Relaxed structures: AuW on amorphous SiO2

The learned potential PET-MAD made the oxide and the electrode by melting and quenching. DFT then relaxed the atoms toward forces of 0.1 eV/Å.

A periodic stack of oxide and electrode (Au37O68Si34W37), relaxed in r2SCAN:
176
Lattice="10.5 0 0 0 10.5 0 0 0 26.5279" pbc="T T T"
Si 4.79 1.164 0.028
Si 1.64 7.368 0.123
O 5.917 7.782 0.187
O 3.372 1.872 0.294
O 1.17 5.817 0.263
Si 4.444 8.517 0.34
O 8.404 8.905 0.362
O 7.691 3.266 0.564
Si 2.153 2.642 1.008
Si 7.299 7.97 1.056
O 5.847 1.458 1.21
O 1.224 8.338 1.361
O 8.088 6.622 1.577
Si 7.202 2.18 1.729
O 1.177 1.648 1.826
O 4.095 8.65 1.903
O 2.774 3.743 2.039
O 8.308 1.025 2.088
O 6.766 8.681 2.399
Si 0.963 8.926 2.871
O 9.89 9.44 2.875
Si 5.255 8.808 2.976
Si 8.373 6.254 3.128
O 6.826 2.856 3.169
Si 8.963 0.213 3.359
Si 1.131 1.277 3.397
O 1.755 10.262 3.418
O 9.55 5.167 3.605
Si 2.932 3.741 3.656
O 5.234 10.258 3.657
O 6.986 5.789 3.834
O 1.538 7.725 3.808
O 10.111 1.223 3.996
O 4.988 7.592 3.975
O 1.955 2.486 4.143
O 4.421 3.332 4.099
O 2.575 5.226 4.219
O 9.024 7.372 4.186
Si 5.914 2.888 4.529
O 7.795 10.347 4.455
Si 2.092 6.642 4.887
Si 6.219 10.443 4.944
Si 9.706 6.096 5.012
O 5.936 1.48 5.357
Si 6.961 5.497 5.45
O 6.483 3.968 5.597
Si 4.916 7.678 5.576
O 0.672 6.26 5.665
O 3.31 7.297 5.805
O 5.62 9.183 5.904
O 8.501 5.638 6.035
O 5.918 6.534 6.165
Au 1.96 2.845 6.628
Au 10.034 1.225 7.005
Au 10.35 8.998 7.954
Au 7.595 10.412 8.046
Au 1.963 0.294 8.206
Au 2.313 5.407 8.347
Au 8.103 2.955 8.366
Au 7.924 7.66 8.379
Au 4.646 9.884 8.363
Au 0.329 3.526 8.608
Au 3.256 2.616 8.942
Au 5.84 1.733 9.212
W 9.665 0.771 9.631
Au 8.885 5.404 9.638
Au 3.601 7.626 9.72
Au 0.662 7.032 10.009
Au 6.313 6.41 10.241
Au 4.03 4.877 10.381
W 8.872 9.023 10.47
W 1.092 9.614 10.499
Au 6.024 9.097 10.832
W 3.581 10.409 10.817
W 9.37 3.071 10.924
W 6.827 3.644 10.953
Au 1.536 1.857 11.053
Au 1.113 4.591 11.103
W 4.377 2.28 11.514
W 7.151 1.175 11.622
W 9.8 0.561 12.231
Au 8.404 6.105 12.366
Au 2.801 7.829 12.378
W 0.001 8.255 12.502
W 5.418 5.194 12.726
W 7.833 8.992 12.889
W 3.089 4.074 12.985
W 5.157 0.053 13.101
W 2.089 10.444 13.075
W 8.568 3.292 13.374
Au 5.351 7.779 13.509
W 5.976 2.893 13.639
Au 0.766 5.696 13.566
W 0.627 2.506 13.693
W 7.77 0.945 14.336
W 3.439 1.91 14.449
W 10.019 10.114 14.677
W 6.91 5.751 14.786
W 3.301 6.285 14.793
W 9.323 7.391 14.753
W 1.422 8.299 14.816
W 3.804 9.508 15.182
W 6.984 9.045 15.304
W 9.472 4.678 15.406
W 1.862 3.792 15.578
W 4.871 4.209 15.57
W 5.548 0.996 15.773
W 9.87 2.105 15.829
W 1.739 0.526 15.925
W 7.335 3.168 16.189
W 5.119 7.205 16.252
W 0.794 6.262 16.463
Au 8.07 0.253 17.091
Au 7.877 7.23 17.1
W 3.164 5.366 17.227
Au 10.328 8.801 17.189
Au 3.441 2.367 17.306
Au 2.733 8.257 17.422
Au 5.383 9.556 17.684
Au 6.164 5.116 17.937
Au 0.42 0.832 18.218
Au 0.978 3.641 18.193
Au 9.146 5.149 18.2
Au 5.958 2.179 18.297
Au 8.69 2.517 18.562
Au 1.11 6.474 19.037
O 2.71 9.593 20.357
O 2.73 1.954 20.538
O 4.036 4.442 20.525
O 7.25 0.282 20.637
O 4.418 7.195 20.674
O 9.35 8.981 20.785
Si 2.343 0.501 21.148
O 5.214 2.154 21.082
Si 3.91 8.713 21.064
O 5.005 9.93 21.146
Si 3.802 2.979 21.229
O 0.73 0.455 21.297
Si 5.914 0.749 21.449
Si 4.323 5.755 21.477
Si 8.003 9.625 21.488
Si 10.274 9.806 21.889
O 6.936 8.584 22.147
O 5.615 5.287 22.418
O 3.032 5.821 22.48
O 3.104 0.496 22.615
O 3.357 8.44 22.574
O 8.937 10.419 22.615
O 3.273 3.279 22.755
O 0.578 8.889 22.938
O 6.472 0.986 22.965
Si 2.965 4.65 23.609
Si 3.506 9.713 23.553
Si 6.332 8.497 23.672
O 5.091 9.557 23.982
Si 5.67 5.506 24.07
O 5.664 7.113 24.091
Si 6.826 1.499 24.45
O 7.821 2.777 24.444
O 1.536 4.72 24.368
O 7.714 8.634 24.491
Si 0.824 9.139 24.52
O 4.25 4.892 24.614
O 2.33 9.762 24.688
O 6.904 5.016 25.036
O 10.072 9.975 25.136
O 5.403 1.787 25.186
O 0.824 7.749 25.306
O 7.612 0.477 25.433
Si 8.511 9.65 25.458
Si 8.014 3.918 25.591
O 9.543 4.537 25.573
Si 0.679 4.63 25.765
O 3.236 7.592 26.303
O 1.176 3.261 26.433
O 4.545 10.067 26.409

A periodic stack of oxide and electrode (Au37O68Si34W37), relaxed in r2SCAN:
176
Lattice="10.5 0 0 0 10.5 0 0 0 27.366" pbc="T T T"
O 1.343 6.27 0.024
O 3.435 0.331 0.181
O 2.584 3.934 0.603
O 5.107 8.848 0.909
O 9.902 7.914 1.064
Si 6.519 8.086 1.065
Si 0.375 6.638 1.284
O 7.657 9.178 1.396
Si 4.08 9.998 1.382
O 10.024 5.267 1.492
O 1.535 1.689 1.894
O 9.888 10.443 1.942
Si 2.297 3.144 2.017
Si 9.14 9.008 2.012
O 2.824 9.194 2.019
O 6.366 6.931 2.229
O 4.845 0.613 2.278
O 9.743 2.662 2.399
Si 0.095 1.264 2.574
O 1.26 7.091 2.582
Si 10.229 4.189 2.695
O 3.667 2.885 2.823
O 1.341 4.085 2.928
O 3.803 6.864 2.927
Si 2.568 7.929 2.994
Si 5.29 7.262 3.394
Si 4.404 1.599 3.472
O 8.914 8.409 3.511
O 5.415 8.905 3.664
O 9.538 4.922 3.922
O 0.364 0.794 4.119
O 5.646 2.225 4.304
O 3.461 0.721 4.451
O 2.491 8.602 4.466
O 8.38 2.225 4.595
O 7.117 4.495 4.905
Si 6.916 2.855 5.023
O 5.556 6.971 4.998
Si 8.691 8.311 5.12
Si 8.631 5.099 5.231
Si 5.697 8.618 5.269
Si 3.05 9.895 5.29
Si 0.228 0.156 5.61
O 8.693 6.716 5.558
O 7.243 8.927 5.64
O 9.855 9.279 5.713
O 4.46 9.381 6.032
Si 8.861 2.446 6.193
O 1.744 10.355 6.159
O 9.326 4.031 6.3
O 9.982 1.322 6.508
O 7.229 2.426 6.611
Au 7.579 5.896 8.145
Au 5.198 4.215 8.155
Au 3.827 1.658 8.332
Au 3.798 6.642 8.283
Au 2.155 4.421 8.585
Au 0.693 1.985 8.901
Au 4.026 9.374 8.887
Au 1.531 8.126 9.246
Au 8.38 2.08 9.415
Au 9.728 9.953 9.381
Au 9.865 4.444 9.513
Au 9.467 7.249 9.648
Au 6.737 10.191 9.749
W 5.829 2.305 10.187
Au 6.525 7.495 10.233
W 6.893 4.655 10.361
W 1.782 0.052 10.631
W 2.684 2.622 10.596
W 4.247 4.886 10.696
W 3.769 7.518 10.911
W 4.266 0.447 11.062
W 1.631 5.343 11.172
Au 9.753 1.122 11.615
W 9.176 5.655 11.933
W 0.721 7.645 11.92
Au 8.386 8.844 11.97
W 6.954 0.776 12.33
W 7.871 3.262 12.285
W 5.019 2.987 12.444
W 0.141 3.535 12.392
W 6.277 5.922 12.52
W 5.592 8.604 12.718
W 2.781 9.235 12.703
W 2.09 1.521 12.894
W 2.715 4.126 13.217
W 3.411 6.608 13.228
W 0.245 9.833 13.248
W 4.568 0.419 13.757
W 0.562 5.645 13.861
W 8.86 7.242 14.072
Au 9.053 1.522 14.299
W 7.845 4.8 14.399
W 6.408 2.121 14.747
Au 5.06 4.606 14.74
W 6.974 9.748 14.694
W 1.221 7.969 14.773
W 6.125 7.088 14.944
Au 0.816 2.974 15.046
W 3.529 2.37 15.171
W 3.984 8.617 15.247
W 2.068 10.488 15.213
W 2.718 5.991 15.597
Au 9.639 9.712 15.669
Au 9.911 5.658 16.279
W 4.713 0.532 16.498
Au 8.512 3.192 16.537
W 8.075 7.755 16.601
W 7.442 0.647 16.781
Au 6.798 5.308 16.999
W 5.978 8.909 17.157
Au 1.239 8.919 17.407
Au 3.266 4.039 17.544
Au 2.287 1.321 17.588
Au 5.714 2.897 17.569
Au 0.49 3.488 17.735
Au 4.356 6.706 17.698
Au 10.118 0.789 18.028
Au 1.553 6.152 18.104
Au 3.622 9.342 18.568
Au 9.752 7.401 18.742
Au 5.758 0.462 19.093
Au 7.987 2.108 19.109
Au 6.837 7.117 19.077
Au 8.173 9.583 19.06
O 0.219 3.362 20.334
O 2.515 2.183 20.976
O 6.199 5.727 21.235
O 4.996 1.061 21.284
Si 0.934 2.215 21.312
O 0.322 0.717 21.388
O 0.084 8.405 21.514
Si 3.921 2.254 21.736
O 4.606 3.689 21.716
O 8.665 4.3 21.678
Si 10.286 4.259 21.664
O 0.324 5.765 21.973
Si 7.594 5.441 22.096
O 8.441 6.811 22.179
Si 0.171 9.868 22.274
Si 5.295 4.963 22.416
Si 10.035 7.129 22.376
O 0.573 3.172 22.624
Si 4.855 0.366 22.779
O 4.103 9.435 22.784
O 9.281 9.873 23.146
O 3.8 1.577 23.231
O 1.486 9.785 23.221
O 6.678 4.792 23.322
O 4.143 5.666 23.271
O 6.202 0.418 23.653
Si 2.849 9.186 23.822
O 10.134 7.58 23.96
O 2.722 7.619 24.188
Si 9.128 8.806 24.392
O 10.269 1.715 24.645
Si 3.788 6.477 24.633
O 7.682 8.098 24.582
O 5.155 7.222 25.09
O 3.257 9.991 25.146
Si 6.29 0.585 25.281
Si 6.436 8.046 25.618
Si 9.336 0.889 25.744
O 7.737 1.212 25.678
O 3.144 5.461 25.735
O 9.489 9.752 25.675
O 4.988 1.429 25.769
O 2.262 1.833 25.789
Si 0.734 2.353 25.845
O 6.11 9.607 25.899
Si 3.484 0.816 26.035
O 0.883 3.968 26.009
Si 1.999 4.908 26.776
O 10.22 1.599 26.959
O 6.864 7.369 27.023

A periodic stack of oxide and electrode (Au37O68Si34W37), relaxed in r2SCAN:
176
Lattice="10.5 0 0 0 10.5 0 0 0 27.6043" pbc="T T T"
Si 1.95 9.904 0.128
Si 3.409 5.664 0.163
O 1.128 2.478 0.294
O 1.362 8.433 0.316
Si 0.741 6.982 0.603
O 1.911 5.87 0.762
O 4.275 4.773 1.222
Si 4.33 3.138 1.325
O 6.811 8.641 1.294
O 1.895 0.273 1.489
Si 1.631 1.862 1.724
O 10.268 7.149 1.859
O 5.632 2.477 1.993
O 3.001 2.626 2.108
O 7.444 0.536 2.381
Si 7.25 9.425 2.648
O 0.488 2.009 2.859
Si 6.651 1.804 3.046
O 8.691 8.828 3.197
Si 9.86 7.676 3.324
O 7.58 3.006 3.615
O 5.922 9.265 3.594
O 9.195 6.411 4.062
O 0.792 7.962 4.117
O 3.525 0.377 4.226
O 0.271 4.201 4.246
O 5.927 1.158 4.357
Si 0.297 2.583 4.362
O 4.852 4.297 4.419
Si 5.05 10.282 4.523
O 2.873 6.121 4.792
Si 9.923 5.349 5.027
O 9.389 2.161 5.131
O 1.578 2.074 5.197
Si 8.042 3.164 5.175
Si 4.398 5.684 5.284
Si 1.685 7.134 5.257
O 5.381 6.901 5.353
Si 2.917 1.236 5.505
O 8.671 4.573 5.702
Si 5.087 3.461 5.826
O 0.508 6.173 5.936
O 4.809 9.588 5.969
O 4.096 2.208 6.061
O 6.67 3.037 6.067
O 2.409 8.174 6.258
O 2.574 0.189 6.689
O 4.53 4.741 6.71
Au 8.97 8.977 6.799
Si 3.453 9.294 6.91
Au 6.704 7.266 6.998
Au 9.221 1.029 7.66
Au 6.815 9.745 8.404
Au 10.258 5.561 8.542
Au 8.316 3.513 8.627
Au 0.575 2.69 8.769
Au 2.046 7.277 8.963
Au 8.479 7.513 9.033
Au 5.274 1.499 9.077
Au 6.224 5.363 9.082
Au 0.16 9.54 9.11
Au 4.176 9.067 9.171
Au 2.488 0.821 9.457
W 8.16 1.079 10.139
Au 4.194 3.824 10.26
Au 1.596 4.79 10.292
Au 6.119 7.61 10.64
W 8.44 5.525 10.839
W 6.677 3.03 10.98
W 0.235 7.386 11.046
W 6.069 10.379 11.034
W 9.629 3.164 11.052
W 2.043 9.274 11.201
W 3.423 6.652 11.297
W 1.797 2.372 11.547
Au 8.435 9.018 11.568
Au 10.358 0.514 11.836
W 4.326 1.496 12.028
W 6.147 5.374 12.242
W 4.34 8.855 12.337
W 7.762 1.32 12.682
W 3.064 4.384 12.674
W 0.448 5.382 12.725
W 8.513 3.917 13.18
W 8.701 6.596 13.176
W 0.046 8.659 13.398
W 2.247 7.312 13.54
W 2.308 10.428 13.508
W 0.555 2.867 13.739
W 5.711 3.249 13.761
Au 6.402 7.856 13.864
W 5.28 0.305 14.093
W 4.424 5.918 14.297
W 3.192 2.532 14.442
Au 8.134 9.783 14.457
Au 10.433 0.566 14.943
W 7.033 5.298 14.972
W 4.062 8.655 15.096
W 7.456 1.986 15.22
W 1.703 4.811 15.154
W 10.402 6.756 15.227
Au 9.461 4.029 15.812
W 1.302 8.852 15.947
W 3.011 0.462 16.148
W 5.196 1.927 16.308
W 4.413 4.481 16.386
W 2.679 6.743 16.54
Au 1.243 2.501 16.567
W 5.632 6.878 16.554
Au 6.385 9.502 16.654
Au 9.26 9.258 17.081
Au 8.316 6.669 17.163
Au 7.143 3.919 17.34
Au 9.262 1.577 17.465
W 3.79 8.856 17.569
Au 0.296 5.56 17.724
Au 1.193 0.286 18.253
Au 6.75 1.171 18.396
Au 2.51 4.122 18.353
Au 1.183 8.051 18.539
Au 3.944 0.897 18.714
Au 4.368 6.184 18.804
Au 5.04 3.41 19.01
O 8.383 1.662 20.536
O 0.256 2.943 20.719
O 0.45 0.256 21.007
Si 9.966 1.571 21.104
O 0.948 8.078 21.195
O 1.464 5.33 21.379
Si 0.685 3.974 21.891
Si 0.72 9.491 22.032
O 6.882 0.197 22.055
Si 7.797 1.539 22.107
Si 1.499 6.802 22.092
O 9.366 1.571 22.636
O 2.986 7.207 22.611
O 9.887 4.511 22.737
O 1.557 3.074 22.936
O 4.79 9.149 22.915
O 9.854 9.352 22.876
O 2.084 9.616 22.951
O 6.988 2.563 23.087
Si 6.142 9.948 23.307
O 0.482 6.772 23.358
Si 3.328 8.607 23.39
O 7.345 8.985 23.869
Si 10.269 5.465 24.005
Si 8.914 9.365 24.184
O 5.693 0.648 24.322
Si 6.281 2.166 24.516
Si 1.409 3.191 24.553
O 8.888 0.327 24.848
O 0.951 4.723 24.84
O 5.214 3.296 24.926
O 8.987 5.861 24.895
O 3.401 8.334 24.991
O 2.775 2.677 25.207
O 0.29 2.295 25.276
O 9.549 8.369 25.266
O 7.257 2.071 25.804
Si 3.995 3.368 25.99
Si 9.129 7.021 26.036
Si 8.241 0.868 26.232
O 3.523 4.87 26.349
O 5.665 8.659 26.354
Si 4.087 8.437 26.469
O 1.088 0.184 26.607
Si 0.368 1.628 26.741
O 7.809 7.344 26.886
O 10.341 6.527 26.956
O 7.631 10.096 26.976
O 9.344 1.469 27.229
O 3.471 9.724 27.226
Si 6.967 8.674 27.299
O 4.317 2.599 27.377
O 3.946 7.137 27.414

A periodic stack of oxide and electrode (Au37O68Si34W37), relaxed in r2SCAN:
176
Lattice="10.5 0 0 0 10.5 0 0 0 26.8587" pbc="T T T"
Si 7.515 4.033 0.174
O 6.235 5.02 0.168
Si 4.701 5.455 0.459
O 0.265 2.842 0.596
O 2.798 2.04 0.747
O 8.87 4.774 0.654
O 8.944 9.647 1.012
O 7.321 2.776 1.18
O 0.878 5.359 1.188
Si 10.236 4.21 1.301
O 4.559 6.841 1.296
Si 3.549 8.107 1.279
O 4.038 4.295 1.358
Si 3.697 2.804 1.844
O 2.103 7.638 1.827
O 5.045 1.934 2.011
O 9.949 7.412 1.958
Si 0.875 6.663 2.159
O 4.138 9.285 2.205
Si 9.334 8.845 2.362
Si 6.536 2.314 2.517
O 9.982 3.988 2.897
O 2.797 2.953 3.178
O 7.964 8.795 3.221
O 7.378 1.154 3.315
O 10.486 9.507 3.288
O 6.341 3.525 3.594
O 7.255 6.27 3.601
O 0.907 6.085 3.687
O 0.665 1.411 3.808
Si 4.434 9.457 3.768
Si 7.054 7.825 4.114
O 4.871 0.464 4.171
Si 0.06 4.791 4.193
O 5.551 8.373 4.208
Si 1.788 2.463 4.324
Si 0.127 0.048 4.511
O 3.045 9.322 4.597
Si 7.823 1.018 4.902
O 1.047 3.761 4.979
O 9.174 0.238 5.147
O 9.327 5.266 5.131
Si 7.832 5.874 5.107
Si 6.544 3.39 5.204
O 2.632 1.603 5.394
O 7.921 2.55 5.435
O 7.685 7.437 5.611
Si 5.2 0.867 5.733
Si 2.664 10.484 5.699
O 5.314 2.502 5.812
O 6.772 4.862 5.808
O 1.067 10.139 5.792
O 6.715 0.282 5.856
O 4.062 0.064 6.606
Au 1.631 3.975 7.902
Au 4.231 4.524 7.943
Au 3.185 7.245 7.918
Au 9.464 3.85 8.376
Au 0.199 1.352 8.607
Au 0.473 6.628 8.736
Au 6.81 3.984 8.841
Au 8.274 6.42 8.767
Au 7.578 1.245 9.027
Au 7.153 8.967 9.026
Au 4.741 2.077 9.126
Au 2.714 0.244 9.209
Au 5.57 6.534 9.487
Au 0.271 9.214 9.648
W 2.672 5.547 10.001
W 3.706 8.464 10.287
W 2.139 2.864 10.383
W 5.249 10.486 10.748
W 9.559 2.326 10.819
W 0.051 4.769 10.849
Au 4.835 4.092 11.086
W 8.586 10.223 11.152
W 7.644 5.342 11.309
W 9.106 7.656 11.305
W 1.097 0.616 11.379
W 1.485 7.355 11.404
Au 6.843 2.274 11.555
W 6.495 8.275 11.621
W 4.42 6.698 12.099
W 3.607 1.659 12.164
W 2.565 4.86 12.497
W 3.109 9.53 12.627
W 0.75 3.046 12.82
W 10.206 6.058 13.124
W 0.256 9.115 13.119
W 6.337 10.485 13.064
W 8.68 3.721 13.155
W 9.209 0.941 13.265
W 6.079 4.098 13.498
W 7.071 6.372 13.496
W 8.322 8.743 13.919
W 2.267 7.191 13.992
W 1.526 0.937 14.149
W 5.085 8.388 14.116
Au 3.463 3.063 14.514
Au 7.179 2.006 14.818
Au 4.428 5.77 14.89
Au 4.157 0.404 14.966
W 1.292 4.776 15.039
W 10.026 2.435 15.283
W 10.108 7.393 15.447
W 8.847 5.03 15.505
W 1.934 9.256 15.52
W 9.96 10.097 15.772
Au 6.691 10.018 15.864
Au 7.215 7.245 16.014
Au 5.55 3.663 16.318
W 2.154 6.686 16.599
W 4.224 8.178 16.561
Au 1.698 1.484 16.806
W 0.025 4.141 17.147
Au 2.806 3.94 17.294
Au 6.94 1.559 17.839
Au 9.64 1.55 17.869
Au 4.27 1.658 17.916
Au 7.736 4.17 17.886
Au 0.458 8.537 17.925
Au 9.271 6.403 18.107
Au 8.413 9.568 18.123
Au 2.798 9.844 18.235
Au 4.333 6.045 18.268
Au 5.511 9.67 18.495
Au 6.715 7.245 18.685
Au 1.409 5.969 19.009
O 4.923 4.16 19.932
O 2.622 2.269 20.88
O 10.345 3.285 20.936
O 7.497 3.358 20.897
Si 3.72 3.533 20.93
O 2.411 4.57 21.141
Si 6.062 4.112 21.172
O 8.969 1.115 21.311
O 10.39 9.194 21.327
Si 8.885 2.731 21.522
Si 1.406 3.267 21.456
O 6.367 5.606 21.727
O 8.587 7.042 21.704
O 4.903 3.355 22.1
Si 9.728 10.476 22.163
Si 9.591 8.14 22.323
Si 7.391 6.449 22.651
O 8.781 9.43 23.019
O 8.745 3.004 23.105
O 1.288 3.06 23.052
O 0.255 0.664 23.209
O 10.488 7.375 23.436
O 6.786 7.735 23.414
O 2.222 5.303 23.79
O 7.992 5.459 23.767
Si 1.266 4.097 24.273
Si 8.696 4.108 24.282
O 3.388 7.578 24.272
O 5.086 9.589 24.462
O 10.232 4.456 24.656
Si 6.42 8.622 24.713
Si 0.515 0.242 24.758
O 1.172 9.271 24.774
Si 0.42 7.844 24.938
Si 2.75 6.265 24.957
Si 4.227 8.483 25.31
O 7.839 3.527 25.52
O 9.636 0.237 25.593
O 1.47 1.208 25.577
O 1.975 3.638 25.641
O 7.452 9.445 25.6
O 1.38 6.788 25.677
O 5.592 7.637 25.729
O 9.622 8.073 25.866
O 3.805 5.607 25.973
Si 8.902 9.473 26.268
Si 1.6 2.418 26.619
O 3.396 8.772 26.659

A periodic stack of oxide and electrode (Au37O68Si34W37), relaxed in r2SCAN:
176
Lattice="10.5 0 0 0 10.5 0 0 0 27.2948" pbc="T T T"
O 5.48 4.32 0.073
Si 0.503 6.018 0.191
O 1.122 1.732 0.376
Si 0.184 3.076 0.511
O 4.387 8.012 0.662
O 7.274 9.457 0.672
O 0.741 4.548 0.843
O 0.675 9.656 0.874
O 0.057 7.109 1.31
Si 5.375 5.076 1.487
O 6.598 6.209 1.601
O 9.55 2.858 1.665
O 3.888 5.693 1.682
Si 0.782 8.428 1.938
Si 3.759 7.305 1.969
O 6.059 0.539 2.188
O 2.293 7.933 2.229
Si 7.308 9.971 2.171
O 8.766 0.126 2.471
O 5.959 4.303 2.833
O 8.612 4.991 3.009
Si 7.087 5.524 3.032
Si 9.38 3.578 3.11
O 4.625 7.552 3.283
O 7.043 8.826 3.287
O 0.1 8.99 3.316
Si 5.341 0.763 3.592
Si 9.887 10.425 3.636
O 0.575 1.075 3.722
O 4.061 1.737 3.763
O 0.368 3.709 3.785
O 8.552 2.634 4.124
Si 5.944 7.936 4.146
O 6.811 6.513 4.262
O 4.906 9.857 4.284
O 6.477 1.357 4.579
Si 0.798 2.411 4.664
O 9.064 0.155 5.042
Si 3.595 1.778 5.341
O 2.245 2.639 5.313
Si 8.8 1.727 5.457
O 5.505 8.159 5.727
O 3.382 0.281 5.936
O 10.277 2.252 5.945
Si 4.686 9.631 5.996
Si 6.21 1.509 6.171
O 4.841 2.433 6.247
Au 3.264 6.483 6.508
O 7.692 2.001 6.626
O 5.864 0.05 6.75
Au 9.333 5.402 7.015
Au 0.966 7.068 7.852
Au 2.188 4.428 7.967
Au 3.598 8.758 8.064
Au 1.039 9.793 8.22
Au 0.817 1.987 8.261
Au 8.779 7.712 8.452
Au 3.701 2.197 8.723
Au 7.187 5.3 8.732
Au 4.45 5.822 8.919
Au 6.186 8.21 9.033
Au 9.083 10.37 9.35
Au 10.212 4.412 9.386
Au 4.707 10.481 9.993
Au 1.861 6.036 10.383
Au 0.289 8.249 10.428
W 1.947 3.058 10.526
Au 5.195 3.682 10.53
W 10.128 1.837 10.84
Au 7.92 3.506 10.805
Au 1.972 0.049 10.921
W 8.71 6.202 10.925
Au 3.961 7.939 10.869
Au 7.099 0.915 11.052
W 7.859 8.687 11.197
W 6.189 6.265 11.255
W 3.869 1.847 12.018
Au 3.131 4.731 12.34
W 10.035 10.189 12.393
W 0.244 4.736 12.462
W 1.957 8.023 12.69
W 1.113 2.165 12.819
W 4.861 9.831 12.849
W 9.788 7.479 12.935
W 8.789 2.27 13.176
W 8.182 4.899 13.208
W 5.594 4.594 13.424
W 7.194 7.361 13.385
W 6.177 1.982 13.533
W 4.439 6.953 13.452
W 7.429 10.121 13.482
W 2.288 0.035 13.782
W 3.233 3.063 14.448
W 1.674 6.08 14.364
W 9.92 0.613 14.8
W 0.118 3.688 14.859
W 0.589 8.64 14.886
W 4.646 0.558 15.049
W 9.446 6.177 15.218
W 3.221 8.552 15.338
W 5.8 8.6 15.399
W 7.802 3.479 15.487
W 6.679 5.966 15.649
W 4.027 5.875 15.727
W 8.448 8.662 15.693
W 7.441 0.776 15.803
W 1.832 1.409 15.894
W 5.25 3.405 15.937
W 2.116 4.059 16.558
Au 1.722 6.907 17.09
Au 9.627 2.259 17.167
Au 0.067 10.14 17.381
Au 10.202 4.912 17.529
Au 2.67 9.945 17.716
Au 5.377 10.25 17.758
Au 3.791 2.131 17.864
Au 4.284 7.612 17.929
Au 6.998 7.564 17.878
Au 7.336 4.848 18.021
Au 9.717 7.596 17.977
Au 6.789 2.15 18.064
Au 4.395 4.827 18.262
Au 8.039 10.097 18.288
O 8.509 4.147 20.136
O 0.49 2.8 20.473
O 0.419 5.533 20.455
Si 10.096 4.134 20.716
O 1.681 0.372 21.394
O 1.711 8.004 21.444
Si 0.783 1.733 21.693
Si 7.959 4.529 21.68
O 7.871 6.146 21.717
Si 1.142 6.444 21.651
O 8.816 8.572 21.775
O 9.79 1.005 21.882
O 6.63 3.823 22.238
O 2.284 5.384 22.152
O 9.445 4.089 22.267
Si 1.591 9.457 22.257
Si 9.279 10.026 22.429
Si 8.871 7.125 22.555
O 10.417 6.655 22.666
O 1.563 2.766 22.785
O 4.072 3.553 23.029
Si 2.527 4.091 23.142
O 0.178 9.517 23.099
O 7.873 10.345 23.139
Si 5.627 3.271 23.422
O 2.667 9.646 23.448
O 5.972 1.683 23.638
O 8.388 6.907 24.078
Si 7.27 0.882 24.2
O 8.478 1.932 24.512
O 2.303 4.847 24.602
O 1.809 7.622 24.732
O 5.952 4.019 24.803
Si 2.265 9.195 24.961
Si 2.513 6.279 25.372
O 7.025 0.038 25.56
O 4.088 6.627 25.58
Si 8.595 6.684 25.666
O 1.228 10.219 25.709
O 3.613 9.22 25.836
O 6.051 8.213 25.953
Si 8.834 2.154 26.071
Si 6.647 4.212 26.249
O 7.508 5.58 26.163
O 9.996 6.087 26.222
O 8.559 8.229 26.183
O 10.021 3.213 26.321
Si 4.53 7.994 26.357
Si 7.261 9.167 26.41
O 9.453 0.744 26.693
O 7.498 2.877 26.671
O 1.968 6.311 26.891
Si 0.515 0.318 27.057
